Relaxed structures: Pm-3m Ti3InN(100) on Fm-3m TiC(100)

1 cell of Ti3InN(100) on 2 of TiC(100), with [001] along [001]; the film is strained by +3.5% and +3.5% in the plane and −3.4% along its normal. The learned potential PET-MAD placed the film on the substrate, for up to three pairs of terminations. DFT then relaxed up to 6 Å on each side of the interface, with the rest of the substrate held and the rest of the film rigid, and the same atoms of each slab alone.

The interface (12 C, 3 In, 3 N and 21 Ti atoms), relaxed in r2SCAN+rVV10:
39
Lattice="3.0589 3.0589 0 -3.0589 3.0589 0 0 0 36" pbc="T T F"
C -0.001 3.059 6.501
C 3.058 3.059 6.501
Ti 1.528 1.53 6.601
Ti 1.528 4.589 6.601
Ti -0.001 0.002 8.691
C 1.528 1.529 8.674
Ti -0.001 3.061 8.691
C 1.528 4.588 8.674
Ti -1.53 1.532 10.835
Ti 1.528 1.532 10.835
C 0 3.058 10.827
C 3.058 3.058 10.827
Ti -0.001 0.001 12.985
C -1.53 1.53 12.992
C 1.529 1.53 12.992
Ti -0.001 3.06 12.992
Ti -1.53 1.53 15.131
Ti 1.529 1.53 15.131
C -0.001 0 15.162
C -0.001 3.059 15.155
Ti 3.058 3.059 17.202
C 1.528 1.53 17.341
Ti -0.001 3.059 17.299
C 1.528 4.588 17.341
Ti 1.528 1.529 19.384
Ti 1.528 4.588 19.384
N -0.001 3.059 19.484
Ti -0.002 3.058 21.545
In 3.057 3.058 21.466
Ti 1.527 1.528 23.51
N -0.004 3.057 23.543
Ti 1.526 4.586 23.51
Ti -0.005 3.056 25.537
In 3.056 3.057 25.534
Ti 1.526 1.529 27.547
N -0.01 3.052 27.544
Ti 1.519 4.58 27.545
Ti -0.004 3.057 29.487
In 3.054 3.057 29.556

The strained slab of Pm-3m Ti3InN(100) alone (3 In, 3 N and 9 Ti atoms), relaxed in r2SCAN+rVV10:
15
Lattice="3.0589 3.0589 0 -3.0589 3.0589 0 0 0 24" pbc="T T F"
N -0.008 3.048 6.926
Ti -1.537 4.576 7.186
Ti 1.521 4.577 7.187
Ti -0.009 3.048 9.06
In -0.009 6.106 9.055
Ti 1.52 1.519 11.045
Ti 1.521 4.577 11.044
N -0.01 3.049 11.059
Ti -0.011 3.048 13.064
In -0.009 6.108 13.061
Ti 1.519 1.521 15.075
N -0.016 3.044 15.071
Ti 1.513 4.572 15.072
Ti -0.01 3.049 17.014
In 3.048 3.049 17.082
